Relaxed crystal structures

LaRuB (P4/nmm), no spin, relaxed in PBE:
{"group": "P4/nmm", "origin": 2, "cell": {"a": 3.994, "c": 7.9}, "sites": [["La", "2c", 0.25, 0.25, 0.2861], ["Ru", "2a", 0.75, 0.25, 0], ["B", "2c", 0.25, 0.25, 0.8941]]}

LaOsB (P4/nmm), relaxed in PBE:
{"group": "P4/nmm", "origin": 2, "cell": {"a": 3.978, "c": 8.152}, "sites": [["La", "2c", 0.25, 0.25, 0.289], ["Os", "2a", 0.75, 0.25, 0], ["B", "2c", 0.25, 0.25, 0.8944]]}

LaIrBe (P4/nmm), relaxed in PBE:
{"group": "P4/nmm", "origin": 2, "cell": {"a": 4.187, "c": 7.434}, "sites": [["La", "2c", 0.25, 0.25, 0.2966], ["Ir", "2a", 0.75, 0.25, 0], ["Be", "2c", 0.25, 0.25, 0.8699]]}

YOsBe (P4/nmm), no spin, relaxed in PBE:
{"group": "P4/nmm", "origin": 2, "cell": {"a": 4.319, "c": 5.843}, "sites": [["Y", "2c", 0.25, 0.25, 0.3263], ["Os", "2a", 0.75, 0.25, 0], ["Be", "2c", 0.25, 0.25, 0.8577]]}

LaRuB (P4/nmm), relaxed in PBE:
{"group": "P4/nmm", "origin": 2, "cell": {"a": 3.995, "c": 7.866}, "sites": [["La", "2c", 0.25, 0.25, 0.2869], ["Ru", "2a", 0.75, 0.25, 0], ["B", "2c", 0.25, 0.25, 0.8934]]}

TaReTe (P4/nmm), no spin, relaxed in PBE:
{"group": "P4/nmm", "origin": 2, "cell": {"a": 3.557, "c": 10.855}, "sites": [["Ta", "2c", 0.25, 0.25, 0.206], ["Re", "2a", 0.75, 0.25, 0], ["Te", "2c", 0.25, 0.25, 0.6634]]}

LaOsAs (P4/nmm), no spin, relaxed in PBE:
{"group": "P4/nmm", "origin": 2, "cell": {"a": 4.236, "c": 7.459}, "sites": [["La", "2c", 0.25, 0.25, 0.3106], ["Os", "2a", 0.75, 0.25, 0], ["As", "2c", 0.25, 0.25, 0.8131]]}
